Relaxed structures from a DFT study of C on As's site next to interstitial H in GaAs (F-43m)

They can include metastable forms, forms that only their symmetry keeps from distorting, and reference structures, such as a clean host or a free molecule. Many lattices were held, and may come from another functional. Learned potentials proposed many of the starting structures, and made any amorphous part.

A supercell with the defect (107 As, 1 C, 108 Ga and 1 H atoms), relaxed in r2SCAN:
217
Lattice="0 0 -17.0037 17.0042 0 0 0 -17.0043 0" pbc="T T T"
Ga 11.338 -16.998 -16.997
Ga 8.524 -14.165 -16.96
Ga 14.165 -14.168 -17
Ga 16.998 -11.334 -17.002
Ga 2.839 -8.48 -16.961
Ga 14.166 -8.503 -16.994
Ga 0.007 -5.666 -16.997
Ga 11.324 -5.681 -16.994
Ga 2.838 -2.841 -17
Ga 8.502 -2.839 -16.993
Ga 14.167 -2.838 -16.999
Ga 5.671 -0.006 -17.001
Ga 8.368 -8.639 -16.719
H 6.632 -10.382 -16.04
As 1.406 -15.599 -15.581
As 7.087 -15.592 -15.585
As 12.731 -15.559 -15.578
As 4.212 -12.794 -15.554
As 15.585 -12.75 -15.585
As 9.849 -12.661 -15.558
As 1.413 -9.917 -15.585
As 12.744 -9.915 -15.583
As 4.343 -7.156 -15.556
As 9.911 -7.092 -15.57
As 15.589 -7.083 -15.585
As 1.445 -4.274 -15.578
As 7.089 -4.261 -15.583
As 12.749 -4.255 -15.584
As 4.254 -1.419 -15.585
As 9.921 -1.415 -15.585
As 15.585 -1.419 -15.582
C 7.272 -9.733 -15.4
Ga 8.368 -11.052 -14.304
Ga 5.953 -8.639 -14.304
Ga 14.163 -16.988 -14.17
Ga 0.002 -14.16 -14.167
Ga 11.292 -14.118 -14.176
Ga 14.166 -11.327 -14.171
Ga 0.001 -8.496 -14.163
Ga 2.887 -5.714 -14.175
Ga 14.176 -5.662 -14.166
Ga 0.017 -2.842 -14.17
Ga 5.678 -2.839 -14.17
Ga 11.343 -2.829 -14.166
Ga 2.846 0.002 -14.167
Ga 8.509 0 -14.163
Ga 5.712 -14.165 -14.148
Ga 2.84 -11.294 -14.149
Ga 11.343 -8.481 -14.149
Ga 8.524 -5.662 -14.148
As 4.259 -15.577 -12.754
As 9.917 -15.574 -12.755
As 15.59 -15.581 -12.753
As 1.427 -12.745 -12.754
As 7.114 -12.661 -12.823
As 12.749 -12.745 -12.755
As 4.343 -9.891 -12.824
As 9.912 -9.901 -12.76
As 15.589 -9.917 -12.751
As 1.43 -7.087 -12.755
As 7.102 -7.092 -12.761
As 4.259 -4.255 -12.755
As 15.596 -4.248 -12.751
As 1.423 -1.414 -12.753
As 7.087 -1.415 -12.751
As 12.757 -1.408 -12.751
As 12.767 -7.075 -12.743
As 9.93 -4.237 -12.742
Ga 8.496 -14.118 -11.381
Ga 5.668 -11.337 -11.355
Ga 2.887 -8.508 -11.381
Ga 0.003 -17.002 -11.337
Ga 5.675 -16.998 -11.334
Ga 11.336 -16.994 -11.336
Ga 2.84 -14.165 -11.332
Ga 14.167 -14.164 -11.339
Ga 0.007 -11.33 -11.334
Ga 11.324 -11.327 -11.348
Ga 8.523 -8.481 -11.329
Ga 14.176 -8.499 -11.33
Ga 0.011 -5.669 -11.336
Ga 5.678 -5.682 -11.349
Ga 11.344 -5.661 -11.328
Ga 2.841 -2.838 -11.339
Ga 8.506 -2.829 -11.329
Ga 14.176 -2.829 -11.334
As 1.419 -15.585 -9.921
As 7.094 -15.559 -9.941
As 12.754 -15.582 -9.918
As 4.257 -12.748 -9.921
As 9.917 -12.745 -9.923
As 15.588 -12.748 -9.921
As 1.445 -9.91 -9.942
As 7.089 -9.915 -9.928
As 12.749 -9.916 -9.923
As 4.259 -7.087 -9.923
As 9.929 -7.075 -9.906
As 15.595 -7.083 -9.916
As 7.088 -4.255 -9.923
As 1.422 -4.25 -9.918
As 12.76 -4.244 -9.912
As 4.256 -1.416 -9.921
As 9.921 -1.408 -9.916
As 15.591 -1.413 -9.917
Ga 8.502 -16.988 -8.509
Ga 14.171 -17.001 -8.501
Ga -0.001 -14.169 -8.505
Ga 5.672 -14.168 -8.508
Ga 11.333 -14.164 -8.505
Ga 2.837 -11.333 -8.508
Ga 8.501 -11.327 -8.506
Ga 14.167 -11.332 -8.505
Ga 0.016 -8.503 -8.51
Ga 5.678 -8.503 -8.506
Ga 11.342 -8.499 -8.496
Ga 2.841 -5.672 -8.505
Ga 8.506 -5.662 -8.496
Ga 14.176 -5.667 -8.496
Ga 0.004 -2.834 -8.501
Ga 5.673 -2.838 -8.505
Ga 11.338 -2.829 -8.496
Ga 2.836 -0.002 -8.505
As 4.254 -15.588 -7.09
As 9.919 -15.581 -7.083
As 15.588 -15.585 -7.085
As 1.417 -12.75 -7.09
As 7.087 -12.75 -7.087
As 12.751 -12.748 -7.084
As 4.254 -9.917 -7.087
As 9.921 -9.917 -7.083
As 15.585 -9.914 -7.088
As 1.423 -7.085 -7.083
As 7.087 -7.083 -7.083
As 12.756 -7.083 -7.077
As 4.255 -4.253 -7.084
As 9.921 -4.248 -7.077
As 15.591 -4.249 -7.082
As 1.419 -1.417 -7.085
As 7.09 -1.419 -7.087
As 12.755 -1.413 -7.081
Ga 11.335 -17.002 -5.665
Ga 2.829 -14.175 -5.678
Ga 8.505 -14.16 -5.666
Ga 14.167 -14.169 -5.669
Ga 5.671 -11.334 -5.674
Ga 11.338 -11.33 -5.661
Ga 16.996 -11.339 -5.677
Ga 2.845 -8.5 -5.666
Ga 8.509 -8.496 -5.667
Ga 14.162 -8.503 -5.652
Ga 0.003 -5.669 -5.666
Ga 5.675 -5.666 -5.661
Ga 11.336 -5.669 -5.658
Ga 2.836 -2.838 -5.669
Ga 8.502 -2.842 -5.651
Ga 14.171 -2.834 -5.664
Ga -0.001 -0.002 -5.669
Ga 5.665 -0.009 -5.676
As 1.416 -15.588 -4.252
As 7.091 -15.599 -4.262
As 4.248 -12.756 -4.261
As 15.583 -12.75 -4.251
As 1.405 -9.912 -4.263
As 7.087 -9.918 -4.255
As 4.254 -1.422 -4.251
As 12.751 -15.585 -4.249
As 9.919 -12.745 -4.241
As 12.73 -9.91 -4.223
As 4.259 -7.085 -4.241
As 9.917 -7.087 -4.238
As 15.589 -7.085 -4.246
As 1.419 -4.253 -4.249
As 7.094 -4.274 -4.223
As 12.754 -4.25 -4.246
As 9.919 -1.414 -4.245
As 15.588 -1.417 -4.249
Ga 5.652 -14.205 -2.868
Ga 2.8 -11.352 -2.868
Ga 11.34 -14.165 -2.828
Ga 16.995 -14.175 -2.839
Ga 8.523 -11.294 -2.828
Ga 14.165 -11.333 -2.831
Ga 0.002 -8.5 -2.823
Ga 5.712 -8.48 -2.829
Ga 11.291 -8.508 -2.781
Ga 2.84 -5.665 -2.828
Ga 8.497 -5.714 -2.781
Ga 14.167 -5.672 -2.827
Ga -0.001 -2.838 -2.832
Ga 5.672 -2.841 -2.83
Ga 11.333 -2.838 -2.827
Ga 2.829 -0.011 -2.839
Ga 8.505 0.002 -2.823
Ga 14.167 -0.002 -2.832
As 7.118 -12.794 -1.456
As 4.21 -9.883 -1.458
As 4.248 -15.598 -1.42
As 9.919 -15.577 -1.409
As 15.583 -15.588 -1.414
As 1.407 -12.756 -1.42
As 12.752 -12.748 -1.412
As 15.585 -9.917 -1.414
As 1.427 -7.085 -1.41
As 12.749 -7.087 -1.409
As 4.258 -4.253 -1.411
As 9.918 -4.255 -1.409
As 15.588 -4.253 -1.413
As 1.417 -1.422 -1.414
As 7.087 -1.419 -1.414
As 12.751 -1.416 -1.413
As 9.848 -9.891 -1.325
As 7.116 -7.156 -1.325
Ga 5.372 -11.629 -0.296
Ga 2.8 -14.205 -0.016
Ga 11.318 -11.337 0
Ga 5.669 -5.689 0.001
Ga 16.996 -0.009 -0.003

A supercell with the defect (107 As, 1 C and 108 Ga atoms, charge -1), relaxed in r2SCAN:
216
Lattice="0 0 -17.0037 17.0042 0 0 0 -17.0043 0" pbc="T T T"
Ga 0.011 -16.993 -16.999
Ga 5.675 -16.997 -16.996
Ga 11.331 -16.999 -17.001
Ga 14.164 -14.165 -17.001
Ga 2.884 -14.121 -16.992
Ga 0.008 -11.329 -16.996
Ga 14.162 -8.51 -16.996
Ga 0.007 -5.674 -17.001
Ga 11.286 -5.719 -16.992
Ga 2.84 -2.841 -17.001
Ga 8.495 -2.842 -16.996
Ga 14.159 -2.846 -16.999
Ga 5.904 -11.101 -16.767
Ga 8.267 -8.739 -16.767
As 1.442 -15.562 -15.591
As 7.085 -15.571 -15.587
As 12.728 -15.562 -15.583
As 4.324 -12.68 -15.601
As 9.845 -12.679 -15.574
As 15.587 -12.75 -15.587
As 1.432 -9.919 -15.587
C 7.084 -9.918 -15.587
As 12.737 -9.919 -15.587
As 4.324 -7.159 -15.571
As 9.845 -7.158 -15.601
As 15.587 -7.089 -15.587
As 1.442 -4.276 -15.582
As 7.085 -4.267 -15.587
As 12.728 -4.276 -15.591
As 4.254 -1.417 -15.587
As 9.915 -1.417 -15.587
As 15.587 -1.417 -15.587
Ga 8.266 -11.1 -14.405
Ga 5.904 -8.739 -14.404
Ga 2.839 -16.999 -14.172
Ga 8.495 -16.996 -14.177
Ga 14.159 -16.993 -14.174
Ga 0.006 -14.165 -14.172
Ga 5.664 -14.141 -14.166
Ga 11.286 -14.12 -14.182
Ga 2.863 -11.341 -14.165
Ga 14.162 -11.329 -14.177
Ga 0.008 -8.51 -14.177
Ga 11.307 -8.498 -14.166
Ga 2.884 -5.718 -14.18
Ga 8.506 -5.698 -14.165
Ga 14.164 -5.674 -14.172
Ga 0.012 -2.846 -14.174
Ga 5.675 -2.842 -14.177
Ga 11.331 -2.84 -14.172
As 4.254 -15.582 -12.756
As 9.911 -15.576 -12.76
As 15.586 -15.584 -12.757
As 1.422 -12.75 -12.756
As 7.098 -12.679 -12.826
As 12.742 -12.746 -12.76
As 4.324 -9.905 -12.826
As 9.845 -9.932 -12.826
As 15.587 -9.919 -12.756
As 7.071 -7.158 -12.826
As 1.426 -7.092 -12.76
As 12.748 -7.088 -12.756
As 4.258 -4.261 -12.76
As 9.916 -4.256 -12.756
As 15.588 -4.254 -12.756
As 1.42 -1.418 -12.756
As 7.085 -1.417 -12.756
As 12.749 -1.416 -12.757
Ga 8.489 -14.12 -11.386
Ga 5.664 -11.34 -11.365
Ga 11.286 -11.324 -11.386
Ga 2.884 -8.514 -11.385
Ga 8.506 -8.498 -11.364
Ga 5.679 -5.718 -11.385
Ga 5.67 -16.999 -11.341
Ga 11.329 -16.997 -11.343
Ga 2.836 -14.169 -11.337
Ga 14.163 -14.163 -11.343
Ga 0.006 -11.334 -11.341
Ga 14.164 -8.504 -11.341
Ga 0.007 -5.675 -11.342
Ga 11.334 -5.67 -11.337
Ga 2.841 -2.841 -11.342
Ga 8.5 -2.84 -11.341
Ga 14.17 -2.834 -11.34
Ga 0 0 -11.34
As 1.417 -15.587 -9.919
As 7.089 -15.562 -9.944
As 12.75 -15.584 -9.922
As 4.254 -12.75 -9.924
As 9.911 -12.746 -9.93
As 15.586 -12.749 -9.922
As 1.442 -9.915 -9.944
As 7.085 -9.919 -9.935
As 12.728 -9.923 -9.944
As 4.258 -7.092 -9.929
As 9.916 -7.088 -9.924
As 15.588 -7.089 -9.922
As 1.419 -4.254 -9.921
As 7.08 -4.276 -9.944
As 12.752 -4.251 -9.919
As 4.254 -1.418 -9.922
As 9.915 -1.416 -9.922
As 15.587 -1.417 -9.92
Ga 8.497 -16.993 -8.513
Ga 14.168 -17.002 -8.504
Ga 0 -14.166 -8.502
Ga 5.67 -14.165 -8.507
Ga 11.329 -14.163 -8.509
Ga 2.839 -11.334 -8.507
Ga 8.495 -11.329 -8.51
Ga 14.159 -11.331 -8.513
Ga 0.011 -8.507 -8.513
Ga 5.675 -8.51 -8.509
Ga 11.331 -8.504 -8.507
Ga 2.841 -5.675 -8.508
Ga 8.5 -5.674 -8.507
Ga 14.17 -5.672 -8.502
Ga 0.002 -2.836 -8.503
Ga 5.673 -2.846 -8.513
Ga 11.332 -2.834 -8.502
Ga 2.838 0 -8.502
As 4.255 -15.584 -7.084
As 9.915 -15.584 -7.086
As 15.587 -15.586 -7.085
As 1.42 -12.75 -7.084
As 7.085 -12.75 -7.085
As 12.749 -12.749 -7.086
As 4.254 -9.919 -7.085
As 9.916 -9.919 -7.085
As 15.587 -9.919 -7.085
As 1.42 -7.089 -7.085
As 7.085 -7.089 -7.085
As 12.75 -7.089 -7.084
As 4.255 -4.255 -7.085
As 9.915 -4.254 -7.084
As 15.587 -4.253 -7.085
As 1.418 -1.417 -7.085
As 7.085 -1.417 -7.085
As 12.751 -1.417 -7.085
Ga 5.673 -16.993 -5.656
Ga 2.841 -14.164 -5.661
Ga 8.5 -14.165 -5.662
Ga 14.17 -14.166 -5.668
Ga 0.012 -11.332 -5.656
Ga 5.675 -11.329 -5.659
Ga 11.331 -11.334 -5.661
Ga 2.84 -8.505 -5.661
Ga 8.495 -8.51 -5.659
Ga 14.159 -8.507 -5.656
Ga 0.001 -5.672 -5.667
Ga 5.671 -5.674 -5.661
Ga 11.329 -5.675 -5.661
Ga 2.838 -2.835 -5.667
Ga 8.497 -2.846 -5.656
Ga 14.168 -2.836 -5.666
Ga 0.002 0.001 -5.666
Ga 11.332 0 -5.668
As 12.752 -15.587 -4.251
As 1.419 -15.585 -4.248
As 7.08 -15.562 -4.226
As 9.916 -12.75 -4.246
As 4.258 -12.747 -4.241
As 15.588 -12.75 -4.248
As 1.442 -9.924 -4.226
As 7.085 -9.919 -4.235
As 12.728 -9.915 -4.226
As 4.255 -7.089 -4.245
As 9.912 -7.092 -4.241
As 15.587 -7.089 -4.247
As 1.418 -4.252 -4.25
As 7.09 -4.276 -4.226
As 12.751 -4.254 -4.248
As 4.255 -1.417 -4.247
As 9.915 -1.418 -4.248
As 15.587 -1.417 -4.249
Ga 2.841 -16.998 -2.827
Ga 8.5 -16.999 -2.828
Ga 0.007 -14.164 -2.827
Ga 11.334 -14.169 -2.832
Ga 5.68 -14.12 -2.783
Ga 2.884 -11.326 -2.783
Ga 8.506 -11.341 -2.804
Ga 14.164 -11.334 -2.828
Ga 0.007 -8.505 -2.828
Ga 5.665 -8.5 -2.803
Ga 11.286 -8.514 -2.783
Ga 2.836 -5.671 -2.831
Ga 8.491 -5.719 -2.783
Ga 14.164 -5.676 -2.826
Ga 0.001 -2.835 -2.829
Ga 5.671 -2.841 -2.828
Ga 11.329 -2.841 -2.827
Ga 14.17 0 -2.83
As 4.258 -15.577 -1.41
As 9.916 -15.582 -1.414
As 15.588 -15.584 -1.413
As 12.748 -12.75 -1.414
As 1.426 -12.746 -1.41
As 15.587 -9.919 -1.414
As 1.423 -7.089 -1.413
As 12.743 -7.092 -1.41
As 4.255 -4.257 -1.413
As 9.912 -4.261 -1.41
As 15.586 -4.255 -1.413
As 1.42 -1.417 -1.413
As 7.085 -1.417 -1.414
As 12.75 -1.418 -1.413
As 7.071 -12.68 -1.344
As 4.324 -9.935 -1.343
As 9.845 -9.905 -1.343
As 7.101 -7.159 -1.343
Ga 8.506 -14.141 -0.004
Ga 11.307 -11.34 -0.004
Ga 2.865 -8.499 -0.003
Ga 5.665 -5.699 -0.003
